Relaxed crystal structures

Al2CO (R-3m), relaxed in r2SCAN:
{"group": "R-3m", "cell": {"a": 3.166, "c": 15.971}, "sites": [["O", "3a", 0, 0, 0], ["C", "3b", 0, 0, 0.5], ["Al", "6c", 0, 0, 0.1046]]}

FeHfN2 (R-3m), relaxed in r2SCAN:
{"group": "R-3m", "cell": {"a": 3.173, "c": 14.894}, "sites": [["Fe", "3a", 0, 0, 0], ["Hf", "3b", 0, 0, 0.5], ["N", "6c", 0, 0, 0.2476]]}
